Relaxed structures from a DFT study of Br on Te's site in free-standing monolayer GaTe

They can include metastable forms and reference structures, such as a clean host or a free molecule. Learned potentials proposed many of the starting structures, and made any amorphous part.

A slab (BrGa72Te71, net moment 1 μB), relaxed in HSE06:
144
Lattice="24.5458 0 0 -12.2729 21.2573 0 0 0 21" pbc="T T F"
Te 4.115 2.352 7.985
Te 8.185 2.363 8.043
Te 12.273 2.364 8.035
Te 16.361 2.363 8.043
Te 20.431 2.352 7.984
Te -2.049 5.93 7.985
Te 2.049 5.93 7.986
Te 6.137 5.905 8.036
Te 10.229 5.905 8.037
Te 14.317 5.906 8.037
Te 18.409 5.905 8.036
Te -4.094 9.45 8.043
Te 0 9.446 8.038
Te 4.094 9.449 8.043
Te 8.183 9.449 8.037
Te 12.273 9.448 8.039
Te 16.363 9.449 8.037
Te -6.138 12.99 8.035
Te -2.045 12.991 8.038
Te 2.046 12.991 8.038
Te 6.138 12.99 8.036
Te 10.228 12.989 8.037
Te 14.319 12.989 8.037
Te -8.181 16.531 8.043
Te -4.09 16.533 8.038
Te 0 16.533 8.041
Te 4.091 16.533 8.038
Te 8.182 16.531 8.043
Te 12.273 16.533 8.036
Te -10.208 20.061 7.986
Te -6.136 20.077 8.038
Te -2.044 20.076 8.038
Te 2.045 20.076 8.038
Te 6.137 20.077 8.038
Te 10.208 20.062 7.987
Te 0 2.363 8.064
Ga 2.088 3.566 9.213
Ga 22.458 3.567 9.212
Ga 12.273 21.211 9.213
Ga 4.083 0.004 9.277
Ga 8.184 -0.001 9.29
Ga 12.273 0.003 9.294
Ga 16.362 -0.001 9.29
Ga 20.462 0.005 9.277
Ga 6.132 3.541 9.282
Ga 10.233 3.546 9.294
Ga 14.313 3.546 9.294
Ga 18.414 3.542 9.282
Ga -4.088 7.083 9.282
Ga 0 7.076 9.278
Ga 4.088 7.082 9.283
Ga 8.185 7.087 9.293
Ga 12.273 7.086 9.291
Ga 16.361 7.088 9.293
Ga -2.045 10.63 9.29
Ga 2.045 10.63 9.29
Ga 6.142 10.631 9.294
Ga 10.228 10.629 9.291
Ga 14.318 10.629 9.291
Ga 18.404 10.631 9.293
Ga -4.093 14.17 9.293
Ga 0 14.17 9.292
Ga 4.094 14.17 9.294
Ga 8.183 14.166 9.294
Ga 12.273 14.169 9.293
Ga 16.364 14.166 9.293
Ga -10.228 17.719 9.282
Ga -6.134 17.714 9.29
Ga -2.046 17.715 9.292
Ga 2.047 17.715 9.292
Ga 6.134 17.714 9.29
Ga 10.229 17.719 9.283
Ga 4.083 0.006 11.74
Ga 8.183 -0.001 11.742
Ga 12.273 0.002 11.749
Ga 16.363 -0.001 11.742
Ga 20.464 0.006 11.74
Ga 6.138 3.539 11.739
Ga 10.234 3.543 11.747
Ga 14.312 3.543 11.747
Ga 18.408 3.539 11.739
Ga 2.208 3.633 11.661
Ga 22.337 3.636 11.66
Ga -4.088 7.088 11.739
Ga 0 7.073 11.741
Ga 4.088 7.087 11.739
Ga 8.183 7.086 11.748
Ga 12.273 7.086 11.744
Ga 16.363 7.086 11.748
Ga -6.14 10.634 11.747
Ga -2.044 10.629 11.742
Ga 2.045 10.629 11.742
Ga 6.14 10.634 11.747
Ga 10.228 10.629 11.744
Ga 14.318 10.629 11.744
Ga -8.179 14.166 11.746
Ga -4.092 14.171 11.749
Ga 0 14.169 11.745
Ga 4.092 14.171 11.75
Ga 8.179 14.167 11.747
Ga 12.273 14.171 11.748
Ga -10.223 17.717 11.739
Ga -6.134 17.715 11.742
Ga -2.046 17.715 11.745
Ga 2.047 17.715 11.746
Ga 6.135 17.715 11.742
Ga 10.224 17.718 11.74
Ga 12.275 21.073 11.661
Br 0.001 2.361 12.548
Te 4.087 2.371 13.016
Te 8.184 2.361 12.99
Te 12.273 2.364 13.006
Te 16.362 2.361 12.99
Te 20.459 2.372 13.016
Te -2.051 5.894 13.016
Te 2.051 5.893 13.016
Te 6.127 5.899 12.99
Te 10.23 5.905 13
Te 14.316 5.905 13
Te 18.419 5.899 12.989
Te -4.091 9.449 12.989
Te 0 9.442 12.992
Te 4.091 9.448 12.99
Te 8.184 9.45 13
Te 12.273 9.448 12.995
Te 16.363 9.45 12.999
Te -6.138 12.99 13.006
Te -2.043 12.986 12.999
Te 2.043 12.986 13
Te 6.138 12.99 13.006
Te 10.227 12.989 13
Te 14.32 12.989 12.999
Te -8.18 16.533 12.99
Te -4.093 16.537 12.999
Te 0 16.533 12.994
Te 4.094 16.537 13
Te 8.181 16.534 12.99
Te 12.273 16.546 12.99
Te -10.237 20.078 13.015
Te -6.14 20.079 12.992
Te -2.049 20.076 13
Te 2.05 20.077 13
Te 6.141 20.079 12.992
Te 10.24 20.079 13.015

A slab (BrGa72Te71, charge -1), relaxed in r2SCAN+rVV10:
144
Lattice="24.3866 0 0 -12.1933 21.1194 0 0 0 21" pbc="T T F"
Te 0 2.446 7.868
Te -2.05 5.919 8.021
Te 2.05 5.919 8.021
Te -10.159 19.939 7.998
Te 10.159 19.938 7.997
Te 4.072 2.332 8.065
Te 8.128 2.339 8.1
Te 12.193 2.342 8.113
Te 16.258 2.339 8.099
Te 20.314 2.332 8.064
Te 6.105 5.869 8.085
Te 10.164 5.863 8.11
Te 14.223 5.863 8.11
Te 18.282 5.869 8.085
Te -4.077 9.408 8.084
Te 0 9.421 8.066
Te 4.077 9.407 8.083
Te 8.136 9.391 8.114
Te 12.194 9.39 8.127
Te 16.25 9.392 8.114
Te -6.11 12.917 8.122
Te -2.04 12.924 8.101
Te 2.039 12.923 8.1
Te 6.11 12.916 8.12
Te 10.164 12.913 8.144
Te 14.224 12.913 8.145
Te -4.079 16.431 8.123
Te -0.001 16.43 8.105
Te 4.076 16.431 8.121
Te -6.092 19.93 8.111
Te -2.032 19.942 8.103
Te 2.031 19.942 8.102
Te 6.092 19.93 8.109
Te -8.174 16.442 8.164
Te 8.165 16.437 8.155
Te 12.193 16.427 8.177
Ga -1.991 3.535 9.192
Ga 1.991 3.534 9.193
Ga 6.082 3.514 9.336
Ga 18.304 3.514 9.335
Ga -4.069 7.056 9.323
Ga 0 7.058 9.283
Ga 4.069 7.056 9.323
Ga -2.038 10.573 9.339
Ga 2.038 10.572 9.338
Ga -8.183 21.077 9.318
Ga 8.183 21.077 9.315
Ga 0 0.138 9.365
Ga 10.154 3.512 9.364
Ga 14.233 3.512 9.363
Ga 8.128 7.04 9.359
Ga 12.193 7.04 9.371
Ga 16.259 7.041 9.359
Ga -6.101 10.571 9.364
Ga 6.101 10.57 9.364
Ga 10.161 10.568 9.386
Ga 14.225 10.569 9.387
Ga -8.133 14.109 9.399
Ga -4.075 14.087 9.373
Ga 0 14.086 9.358
Ga 4.075 14.087 9.371
Ga 8.133 14.105 9.397
Ga 12.194 14.088 9.415
Ga -6.132 17.587 9.387
Ga -2.038 17.597 9.366
Ga 2.036 17.598 9.365
Ga 6.128 17.588 9.384
Ga 10.237 17.709 9.444
Ga -4.072 21.106 9.361
Ga 0 21.107 9.364
Ga 4.072 21.106 9.36
Ga 14.133 17.72 9.459
Ga 12.196 19.641 11.207
Ga -2.054 3.569 11.623
Ga 2.053 3.568 11.624
Ga -4.063 7.034 11.749
Ga 4.063 7.035 11.75
Ga 0 7.054 11.71
Ga -8.209 21.055 11.749
Ga 8.209 21.056 11.746
Ga 6.061 3.507 11.762
Ga 10.146 3.509 11.79
Ga 14.241 3.509 11.79
Ga 18.325 3.507 11.761
Ga 8.123 7.031 11.785
Ga 12.193 7.033 11.797
Ga 16.264 7.031 11.785
Ga -6.087 10.546 11.789
Ga 6.087 10.547 11.789
Ga -2.034 10.562 11.765
Ga 2.035 10.563 11.764
Ga 10.158 10.559 11.812
Ga 14.228 10.559 11.812
Ga -8.111 14.07 11.825
Ga -4.068 14.08 11.8
Ga 0 14.08 11.784
Ga 4.069 14.081 11.798
Ga 8.113 14.073 11.823
Ga 12.194 14.079 11.839
Ga -6.109 17.587 11.816
Ga -2.031 17.596 11.791
Ga 2.032 17.596 11.791
Ga 6.111 17.588 11.813
Ga -4.077 21.101 11.785
Ga 0 21.107 11.79
Ga 4.077 21.101 11.783
Ga -10.115 17.611 11.886
Ga 10.126 17.617 11.873
Br 0 2.458 12.625
Te 3.98 2.334 12.965
Te 8.097 2.34 13.034
Te 12.193 2.341 13.04
Te 16.29 2.34 13.033
Te 20.406 2.334 12.963
Te -2.008 5.85 12.975
Te 2.009 5.85 12.975
Te 6.078 5.854 13.024
Te 10.154 5.856 13.047
Te 14.233 5.856 13.047
Te 18.309 5.854 13.024
Te -4.046 9.363 13.03
Te 0 9.376 13.005
Te 4.047 9.364 13.029
Te -2.027 12.897 13.04
Te 2.028 12.898 13.039
Te 0.001 16.423 13.048
Te -2.034 19.945 13.05
Te 2.035 19.945 13.049
Te -6.12 19.962 13.029
Te 6.12 19.962 13.026
Te 8.117 9.37 13.052
Te 12.193 9.372 13.063
Te 16.269 9.37 13.052
Te -6.076 12.873 13.065
Te 6.078 12.874 13.063
Te 10.151 12.891 13.081
Te 14.236 12.89 13.083
Te -8.062 16.366 13.132
Te -4.051 16.427 13.058
Te 4.053 16.427 13.055
Te 8.07 16.371 13.123
Te 12.193 16.418 13.085
Te -10.164 19.963 13.105
Te 10.163 19.964 13.103

A slab (BrGa72Te71, charge -1, net moment 2 μB), relaxed in r2SCAN+rVV10:
144
Lattice="24.3866 0 0 -12.1933 21.1194 0 0 0 21" pbc="T T F"
Te -0.001 2.344 8.032
Te 4.093 2.333 7.975
Te 8.133 2.345 8.048
Te 12.194 2.347 8.042
Te 16.253 2.345 8.048
Te 20.295 2.333 7.974
Te -2.039 5.903 7.995
Te 2.04 5.903 7.994
Te -4.068 9.387 8.049
Te 0.001 9.384 8.036
Te 4.067 9.386 8.05
Te 8.132 9.386 8.044
Te 16.256 9.386 8.044
Te -4.062 16.421 8.044
Te 4.064 16.421 8.043
Te 12.194 16.42 8.039
Te -10.146 19.938 8.004
Te 10.146 19.939 8.002
Te 6.098 5.875 8.055
Te 10.165 5.876 8.056
Te 14.222 5.875 8.057
Te 18.289 5.876 8.053
Te 12.193 9.384 8.053
Te -6.1 12.913 8.059
Te -2.032 12.915 8.058
Te 2.032 12.914 8.059
Te 6.101 12.913 8.058
Te 10.16 12.912 8.061
Te 14.227 12.912 8.06
Te -8.128 16.419 8.05
Te 0 16.422 8.051
Te 8.128 16.419 8.05
Te -6.093 19.952 8.05
Te -2.031 19.951 8.058
Te 2.032 19.952 8.056
Te 6.093 19.951 8.052
Ga 2.068 3.537 9.212
Ga 22.318 3.537 9.213
Ga 12.193 21.097 9.217
Ga 4.06 0.014 9.288
Ga 8.13 0.005 9.311
Ga 12.194 0.011 9.317
Ga 16.256 0.005 9.311
Ga 20.328 0.015 9.288
Ga 6.09 3.515 9.297
Ga 10.166 3.522 9.314
Ga 14.221 3.522 9.315
Ga 18.297 3.516 9.296
Ga -4.061 7.044 9.301
Ga 0.001 7.037 9.289
Ga 4.061 7.044 9.301
Ga 8.133 7.049 9.316
Ga 12.193 7.046 9.317
Ga 16.255 7.049 9.316
Ga -2.028 10.558 9.309
Ga 2.029 10.558 9.309
Ga 6.102 10.56 9.317
Ga 10.16 10.558 9.316
Ga 14.227 10.558 9.316
Ga 18.285 10.56 9.317
Ga -8.129 14.081 9.32
Ga -4.066 14.084 9.319
Ga 0 14.084 9.318
Ga 4.068 14.084 9.319
Ga 8.129 14.081 9.32
Ga 12.194 14.084 9.319
Ga -10.163 17.601 9.301
Ga -6.093 17.598 9.309
Ga -2.034 17.597 9.314
Ga 2.034 17.598 9.314
Ga 6.093 17.598 9.309
Ga 10.164 17.602 9.3
Ga 2.181 3.593 11.648
Ga 22.207 3.593 11.648
Ga 12.194 20.948 11.637
Ga 4.063 0.014 11.725
Ga 8.13 0.005 11.737
Ga 12.194 0.008 11.748
Ga 16.257 0.005 11.737
Ga 20.326 0.015 11.725
Ga 6.095 3.513 11.734
Ga 10.167 3.518 11.748
Ga 14.22 3.517 11.748
Ga 18.293 3.515 11.734
Ga -4.06 7.042 11.731
Ga 0.001 7.033 11.726
Ga 4.059 7.041 11.732
Ga 8.131 7.047 11.746
Ga 12.193 7.045 11.744
Ga 16.257 7.047 11.746
Ga -2.027 10.554 11.742
Ga 2.028 10.554 11.742
Ga 10.16 10.558 11.748
Ga 14.227 10.559 11.749
Ga -8.127 14.083 11.747
Ga -4.064 14.085 11.75
Ga 0 14.082 11.745
Ga 4.065 14.085 11.75
Ga 8.127 14.083 11.747
Ga 12.194 14.088 11.749
Ga -10.158 17.6 11.738
Ga -6.092 17.598 11.742
Ga -2.035 17.598 11.747
Ga 2.036 17.598 11.747
Ga 6.093 17.598 11.741
Ga 10.16 17.601 11.738
Ga -6.098 10.561 11.751
Ga 6.098 10.561 11.751
Br 0 2.305 12.6
Te 4.057 2.346 13.026
Te 8.125 2.342 13.002
Te 12.194 2.345 13.024
Te 16.262 2.343 13.001
Te 20.332 2.347 13.025
Te -2.031 5.855 13.006
Te 2.03 5.855 13.008
Te 6.086 5.866 12.988
Te 10.164 5.873 13.004
Te 14.223 5.873 13.003
Te 18.301 5.867 12.989
Te -4.06 9.374 13.002
Te 0.001 9.369 13.007
Te 4.06 9.374 13.002
Te 8.13 9.385 13.018
Te 12.193 9.383 13.01
Te 16.258 9.385 13.018
Te -6.099 12.914 13.01
Te -2.029 12.906 13.003
Te 2.029 12.905 13.001
Te 6.1 12.915 13.011
Te 10.159 12.912 13.004
Te 14.228 12.913 13.005
Te -8.128 16.427 13.006
Te -4.066 16.427 13.018
Te 0 16.422 13.008
Te 4.068 16.427 13.017
Te 8.129 16.427 13.005
Te 12.194 16.438 13.009
Te -10.176 19.97 13.001
Te -6.101 19.957 12.991
Te -2.038 19.953 13.001
Te 2.039 19.954 13.002
Te 6.102 19.957 12.989
Te 10.177 19.971 13.002

A slab (BrGa72Te71, charge -2, net moment 1 μB), relaxed in r2SCAN+rVV10:
144
Lattice="24.3866 0 0 -12.1933 21.1194 0 0 0 21" pbc="T T F"
Te 20.25 2.343 7.243
Te -2.019 5.947 7.316
Te 10.128 19.91 7.307
Te -0.034 2.381 7.372
Te 16.221 2.355 7.397
Te 14.195 5.872 7.426
Te 18.278 5.884 7.391
Te -4.069 9.416 7.42
Te 16.244 9.4 7.418
Te -6.102 12.926 7.425
Te -2.026 12.908 7.443
Te 10.147 12.894 7.444
Te 14.22 12.913 7.432
Te -8.12 16.445 7.443
Te -4.062 16.438 7.449
Te -0.002 16.424 7.448
Te 4.056 16.41 7.431
Te 8.118 16.399 7.415
Te 12.201 16.431 7.417
Te 2.015 19.944 7.426
Te 6.077 19.935 7.376
Te -10.094 19.965 7.403
Te 8.07 2.348 7.51
Te 12.156 2.351 7.454
Te 6.044 5.833 7.54
Te 10.116 5.859 7.493
Te 4.027 9.314 7.515
Te 0.019 9.37 7.461
Te 8.095 9.359 7.498
Te 12.168 9.383 7.451
Te 2.033 12.882 7.476
Te 6.077 12.865 7.473
Te -6.099 19.976 7.488
Te -2.051 19.959 7.481
Te 3.916 2.4 7.798
Te 1.984 5.666 7.8
Ga 24.36 0.02 8.528
Ga 16.257 0.005 8.649
Ga 20.329 0.035 8.569
Ga 18.302 3.508 8.61
Ga 22.249 3.569 8.551
Ga -4.039 7.037 8.634
Ga 10.152 17.619 8.643
Ga 12.191 0.004 8.708
Ga 10.12 3.504 8.743
Ga 14.208 3.521 8.68
Ga 12.168 7.032 8.708
Ga 16.25 7.041 8.659
Ga -2.016 10.548 8.694
Ga -6.101 10.575 8.674
Ga 10.134 10.552 8.716
Ga 14.213 10.564 8.685
Ga -8.132 14.1 8.686
Ga -4.062 14.085 8.69
Ga 0.002 14.076 8.709
Ga 4.059 14.074 8.714
Ga 8.112 14.068 8.698
Ga 12.184 14.093 8.681
Ga -10.163 17.645 8.678
Ga -6.092 17.624 8.717
Ga -2.031 17.603 8.713
Ga 2.035 17.601 8.69
Ga 6.096 17.604 8.659
Ga 8.113 0.011 8.773
Ga -0.052 7.034 8.786
Ga 8.071 7.01 8.772
Ga 2.021 10.533 8.759
Ga 6.049 10.516 8.753
Ga -8.125 21.099 8.842
Ga 6.072 3.517 8.884
Ga 4.024 6.985 8.866
Ga 1.791 3.323 9.314
Ga 0.104 0.115 10.974
Ga 20.384 0.053 11.001
Ga 18.389 3.51 11.04
Ga -1.899 3.568 10.963
Ga 12.218 0.004 11.134
Ga 16.293 0.014 11.075
Ga 14.263 3.521 11.105
Ga -4.021 7.028 11.064
Ga 12.18 7.033 11.134
Ga 16.264 7.037 11.084
Ga -6.096 10.572 11.098
Ga -2.013 10.557 11.123
Ga 10.142 10.562 11.142
Ga 14.22 10.566 11.112
Ga -8.131 14.105 11.111
Ga -4.057 14.083 11.115
Ga 0.008 14.081 11.135
Ga 4.07 14.09 11.139
Ga 8.132 14.103 11.124
Ga 12.189 14.106 11.106
Ga -6.075 17.624 11.145
Ga -2.019 17.601 11.139
Ga 2.052 17.608 11.117
Ga 6.12 17.627 11.085
Ga -10.154 17.68 11.106
Ga 10.194 17.68 11.071
Ga 8.127 0.008 11.205
Ga 10.167 3.495 11.171
Ga 0.017 7.029 11.213
Ga 8.069 7.009 11.2
Ga 2.025 10.538 11.19
Ga 6.054 10.536 11.182
Ga 4.101 0.072 11.267
Ga 6.063 3.459 11.304
Ga 3.966 6.957 11.286
Ga 0.386 2.703 11.376
Te 16.331 2.361 12.316
Te 20.454 2.377 12.263
Te 18.307 5.861 12.297
Te -4.074 9.384 12.335
Te 16.259 9.385 12.349
Te 8.161 16.477 12.339
Te 12.196 16.461 12.335
Te 6.163 19.99 12.295
Te 10.24 20.061 12.26
Te 12.252 2.35 12.386
Te 1.942 5.72 12.35
Te -2.069 5.846 12.371
Te 10.166 5.862 12.406
Te 14.24 5.87 12.361
Te -0.028 9.413 12.439
Te 8.124 9.392 12.415
Te 12.194 9.392 12.379
Te -6.102 12.916 12.364
Te -2.037 12.911 12.375
Te 2.039 12.924 12.399
Te 6.106 12.925 12.392
Te 10.166 12.925 12.376
Te 14.221 12.92 12.359
Te -8.136 16.447 12.361
Te -4.049 16.412 12.385
Te 0.024 16.433 12.383
Te 4.096 16.455 12.367
Te -1.991 19.938 12.4
Te -10.195 19.985 12.394
Te 2.081 19.958 12.362
Te 8.198 2.332 12.484
Te 4.057 2.356 12.461
Te 6.085 5.856 12.512
Te 4.044 9.385 12.472
Te -6.06 19.907 12.463
Br 0.605 2.403 13.757

A slab (BrGa72Te71, charge +1), relaxed in HSE06:
144
Lattice="24.5458 0 0 -12.2729 21.2573 0 0 0 21" pbc="T T F"
Te 4.119 2.35 7.995
Te 20.427 2.35 7.994
Te 0 2.357 7.987
Te 8.189 2.358 8.041
Te 12.273 2.358 8.046
Te 16.357 2.358 8.041
Te -2.053 5.927 7.994
Te 2.054 5.927 7.994
Te 6.144 5.904 8.041
Te 10.23 5.901 8.046
Te 14.316 5.901 8.046
Te 18.402 5.904 8.041
Te -4.096 9.448 8.041
Te 4.096 9.448 8.041
Te 8.185 9.444 8.046
Te 12.273 9.442 8.049
Te 16.361 9.444 8.046
Te 0 9.457 8.027
Te -6.137 12.984 8.046
Te -2.046 12.988 8.04
Te 2.047 12.988 8.04
Te 6.138 12.984 8.046
Te 10.228 12.982 8.046
Te 14.319 12.982 8.046
Te -8.179 16.521 8.041
Te -4.089 16.525 8.04
Te 0 16.528 8.042
Te 4.089 16.525 8.04
Te 8.18 16.521 8.041
Te 12.273 16.518 8.04
Te -10.207 20.05 7.995
Te -6.124 20.064 8.027
Te -2.042 20.07 8.04
Te 2.042 20.07 8.04
Te 6.125 20.064 8.027
Te 10.208 20.05 7.995
Ga 2.063 3.548 9.167
Ga 22.484 3.548 9.167
Ga 12.273 21.233 9.168
Ga 6.149 3.542 9.284
Ga 10.233 3.542 9.301
Ga 14.313 3.542 9.301
Ga 18.398 3.542 9.284
Ga 0 7.093 9.254
Ga 4.101 7.089 9.284
Ga 8.192 7.086 9.3
Ga 12.273 7.083 9.304
Ga 16.354 7.086 9.3
Ga 20.445 7.089 9.283
Ga -2.048 10.63 9.29
Ga 2.049 10.63 9.29
Ga 6.143 10.625 9.301
Ga 10.23 10.622 9.304
Ga 14.316 10.622 9.304
Ga 18.403 10.625 9.301
Ga -4.091 14.166 9.298
Ga 0 14.167 9.296
Ga 4.092 14.166 9.298
Ga 8.183 14.159 9.301
Ga 12.273 14.154 9.3
Ga 16.363 14.159 9.301
Ga -6.132 17.703 9.291
Ga -2.044 17.708 9.296
Ga 2.045 17.708 9.296
Ga 6.132 17.703 9.291
Ga 10.225 17.696 9.283
Ga 14.321 17.696 9.283
Ga -8.171 21.245 9.255
Ga 8.171 21.245 9.254
Ga -4.083 21.251 9.29
Ga 0 21.252 9.298
Ga 4.084 21.251 9.29
Ga 2.209 3.632 11.614
Ga 22.337 3.632 11.614
Ga 12.273 21.064 11.615
Ga 6.149 3.546 11.74
Ga 18.398 3.546 11.74
Ga 0 7.094 11.706
Ga 4.105 7.087 11.74
Ga 20.441 7.087 11.74
Ga -2.047 10.627 11.743
Ga 2.048 10.627 11.743
Ga 0 14.167 11.749
Ga -6.134 17.706 11.743
Ga -2.045 17.709 11.749
Ga 2.045 17.709 11.749
Ga 6.134 17.706 11.743
Ga 10.229 17.693 11.74
Ga 14.317 17.693 11.74
Ga -8.17 21.245 11.706
Ga 8.171 21.246 11.706
Ga -4.087 21.251 11.743
Ga 4.087 21.251 11.743
Ga 10.23 3.542 11.754
Ga 14.316 3.542 11.754
Ga 8.191 7.085 11.753
Ga 12.273 7.082 11.757
Ga 16.355 7.085 11.753
Ga 6.142 10.623 11.754
Ga 10.229 10.622 11.757
Ga 14.317 10.622 11.757
Ga 18.404 10.623 11.754
Ga -4.091 14.166 11.751
Ga 4.092 14.166 11.751
Ga 8.185 14.161 11.754
Ga 12.273 14.155 11.753
Ga 16.362 14.161 11.754
Ga 0 21.252 11.751
Br 0 2.359 12.556
Te 4.064 2.347 12.983
Te 20.482 2.347 12.983
Te 8.173 2.355 13.002
Te 12.273 2.355 13.008
Te 16.373 2.355 13.002
Te -2.024 5.882 12.983
Te 2.024 5.882 12.983
Te 6.134 5.898 13
Te 10.227 5.899 13.012
Te 14.319 5.899 13.012
Te 18.413 5.898 13
Te -4.085 9.436 13.001
Te 0 9.429 12.989
Te 4.085 9.436 13.002
Te 8.182 9.441 13.012
Te 12.273 9.442 13.013
Te 16.365 9.441 13.012
Te -6.135 12.985 13.008
Te -2.044 12.982 13.004
Te 2.045 12.982 13.004
Te 6.136 12.985 13.008
Te 10.228 12.985 13.012
Te 14.318 12.985 13.012
Te -8.184 16.536 13.002
Te -4.093 16.53 13.004
Te 0 16.528 13.004
Te 4.093 16.53 13.004
Te 8.185 16.536 13.002
Te 12.273 16.53 13
Te -10.232 20.098 12.983
Te -6.147 20.077 12.989
Te -2.048 20.072 13.004
Te 2.049 20.072 13.004
Te 6.148 20.078 12.989
Te 10.232 20.098 12.983

A slab (BrGa72Te71, net moment 1 μB), relaxed in HSE06:
144
Lattice="24.5458 0 0 -12.2729 21.2573 0 0 0 21" pbc="T T F"
Te -10.19 20.039 7.936
Te 10.191 20.039 7.936
Te 0 2.382 7.984
Te 4.098 2.355 8.032
Te 20.448 2.355 8.032
Te -2.05 5.932 8.011
Te 2.051 5.932 8.011
Te -4.096 9.454 8.047
Te 0 9.464 8.039
Te 4.096 9.454 8.047
Te 8.181 2.359 8.059
Te 12.273 2.358 8.066
Te 16.365 2.359 8.059
Te 6.14 5.902 8.053
Te 10.229 5.899 8.063
Te 14.317 5.899 8.063
Te 18.406 5.902 8.053
Te 8.185 9.445 8.061
Te 12.273 9.442 8.066
Te 16.36 9.445 8.061
Te -6.139 12.989 8.058
Te -2.048 12.997 8.053
Te 2.048 12.997 8.053
Te 6.14 12.989 8.058
Te 10.23 12.986 8.069
Te 14.316 12.986 8.07
Te -8.2 16.528 8.085
Te -4.095 16.532 8.058
Te 0 16.534 8.055
Te 4.095 16.532 8.058
Te 8.199 16.528 8.085
Te 12.273 16.529 8.088
Te -6.129 20.066 8.054
Te -2.044 20.074 8.055
Te 2.044 20.074 8.055
Te 6.129 20.066 8.054
Ga -2.037 3.555 9.212
Ga 2.037 3.555 9.212
Ga 12.273 21.216 9.168
Ga 6.133 3.539 9.302
Ga 10.225 3.538 9.315
Ga 14.321 3.538 9.315
Ga 18.413 3.539 9.302
Ga -4.094 7.093 9.291
Ga 0 7.098 9.272
Ga 4.094 7.093 9.291
Ga 8.184 7.084 9.31
Ga 12.273 7.081 9.316
Ga 16.362 7.084 9.311
Ga -2.05 10.636 9.297
Ga 2.05 10.636 9.297
Ga 6.14 10.63 9.308
Ga 10.229 10.627 9.319
Ga 14.317 10.627 9.319
Ga 18.406 10.63 9.308
Ga -4.096 14.172 9.31
Ga 0 14.174 9.305
Ga 4.096 14.172 9.31
Ga 8.183 14.167 9.321
Ga 12.273 14.166 9.33
Ga 16.363 14.167 9.321
Ga -6.147 17.703 9.313
Ga -2.048 17.712 9.308
Ga 2.048 17.712 9.308
Ga 6.147 17.703 9.314
Ga 10.259 17.759 9.337
Ga 14.287 17.759 9.338
Ga -8.209 21.231 9.265
Ga -4.091 21.25 9.308
Ga 0 21.25 9.312
Ga 4.091 21.25 9.308
Ga 8.209 21.231 9.265
Ga 12.273 20.177 11.371
Ga 2.1 3.626 11.662
Ga 22.445 3.627 11.662
Ga -4.096 7.093 11.745
Ga 0 7.106 11.725
Ga 4.096 7.093 11.745
Ga -2.049 10.635 11.75
Ga 2.049 10.635 11.75
Ga -8.223 21.225 11.721
Ga 8.223 21.225 11.721
Ga 6.114 3.537 11.756
Ga 10.219 3.537 11.768
Ga 14.327 3.537 11.768
Ga 18.431 3.538 11.756
Ga 8.182 7.08 11.763
Ga 12.273 7.078 11.769
Ga 16.364 7.08 11.763
Ga -6.135 10.622 11.76
Ga 6.135 10.622 11.76
Ga 10.228 10.623 11.771
Ga 14.318 10.623 11.771
Ga -8.173 14.152 11.771
Ga -4.095 14.172 11.764
Ga 0 14.173 11.758
Ga 4.095 14.172 11.763
Ga 8.173 14.152 11.771
Ga 12.273 14.164 11.781
Ga -10.212 17.715 11.798
Ga -6.141 17.704 11.766
Ga -2.046 17.712 11.761
Ga 2.046 17.712 11.761
Ga 6.141 17.704 11.766
Ga 10.213 17.715 11.797
Ga -4.096 21.248 11.758
Ga 0 21.25 11.765
Ga 4.096 21.248 11.759
Br 0 2.522 12.633
Te 4.027 2.348 12.974
Te 20.519 2.348 12.974
Te 8.159 2.356 13.011
Te 12.273 2.356 13.015
Te 16.387 2.356 13.011
Te -2.033 5.915 12.994
Te 2.033 5.915 12.994
Te 6.124 5.899 13.006
Te 10.223 5.898 13.019
Te 14.323 5.898 13.019
Te 18.421 5.899 13.007
Te -4.084 9.441 13.007
Te 0 9.45 12.995
Te 4.084 9.441 13.007
Te 8.177 9.439 13.017
Te 12.273 9.437 13.023
Te 16.369 9.439 13.017
Te -6.126 12.972 13.022
Te -2.044 12.989 13.01
Te 2.044 12.989 13.009
Te 6.126 12.972 13.022
Te 10.224 12.979 13.028
Te 14.322 12.979 13.028
Te -8.153 16.495 13.032
Te -4.087 16.534 13.017
Te 0 16.533 13.012
Te 4.087 16.534 13.017
Te 8.154 16.495 13.032
Te 12.273 16.528 13.026
Te -6.157 20.085 12.992
Te -2.049 20.074 13.016
Te 2.049 20.074 13.016
Te 6.157 20.085 12.992
Te -10.205 20.072 13.064
Te 10.205 20.072 13.064
